Relaxed crystal structures

LiCl (Fm-3m), relaxed in r2SCAN+rVV10:
{"group": "Fm-3m", "cell": {"a": 5.08}, "sites": [["Li", "4a", 0, 0, 0], ["Cl", "4b", 0.5, 0.5, 0.5]]}

Li2ZnCl4 (Fd-3m), relaxed in r2SCAN+rVV10:
{"group": "Fd-3m", "origin": 2, "cell": {"a": 10.248}, "sites": [["Zn", "8a", 0.125, 0.125, 0.125], ["Li", "16d", 0.5, 0.5, 0.5], ["Cl", "32e", 0.2533, 0.2533, 0.2533]]}

Li4Br3Cl (Pm-3m), relaxed in r2SCAN+rVV10:
{"group": "Pm-3m", "cell": {"a": 5.36}, "sites": [["Cl", "1a", 0, 0, 0], ["Br", "3c", 0, 0.5, 0.5], ["Li", "1b", 0.5, 0.5, 0.5], ["Li", "3d", 0.5, 0, 0]]}

Li4ICl3 (Pm-3m), relaxed in r2SCAN+rVV10:
{"group": "Pm-3m", "cell": {"a": 5.369}, "sites": [["I", "1a", 0, 0, 0], ["Cl", "3c", 0, 0.5, 0.5], ["Li", "1b", 0.5, 0.5, 0.5], ["Li", "3d", 0.5, 0, 0]]}

Li2ICl (Fd-3m), relaxed in r2SCAN+rVV10:
{"group": "Fd-3m", "origin": 2, "cell": {"a": 11.136}, "sites": [["I", "16c", 0, 0, 0], ["Cl", "16d", 0.5, 0.5, 0.5], ["Li", "32e", 0.2602, 0.2602, 0.2602]]}

Li9Br7Cl2 (Fm-3m), relaxed in r2SCAN+rVV10:
{"group": "Fm-3m", "cell": {"a": 16.102}, "sites": [["Cl", "24e", 0.3372, 0, 0], ["Br", "4a", 0, 0, 0], ["Br", "48h", 0, 0.1672, 0.1672], ["Br", "32f", 0.3345, 0.3345, 0.3345], ["Li", "4b", 0.5, 0.5, 0.5], ["Li", "24e", 0.1687, 0, 0], ["Li", "32f", 0.1656, 0.1656, 0.1656], ["Li", "48i", 0.5, 0.1612, 0.1612]]}

Li4Br3Cl (R-3m), relaxed in r2SCAN+rVV10:
{"group": "R-3m", "cell": {"a": 3.788, "c": 37.059}, "sites": [["Cl", "3a", 0, 0, 0], ["Br", "3b", 0, 0, 0.5], ["Br", "6c", 0, 0, 0.252], ["Li", "6c", 0, 0, 0.124], ["Li", "6c", 0, 0, 0.3718]]}

Li4Br3Cl (I-42m), relaxed in r2SCAN+rVV10:
{"group": "I-42m", "cell": {"a": 5.714, "c": 11.414}, "sites": [["Cl", "2a", 0, 0, 0], ["Br", "2b", 0, 0, 0.5], ["Br", "4d", 0, 0.5, 0.25], ["Li", "8i", 0.2386, 0.2386, 0.1202]]}
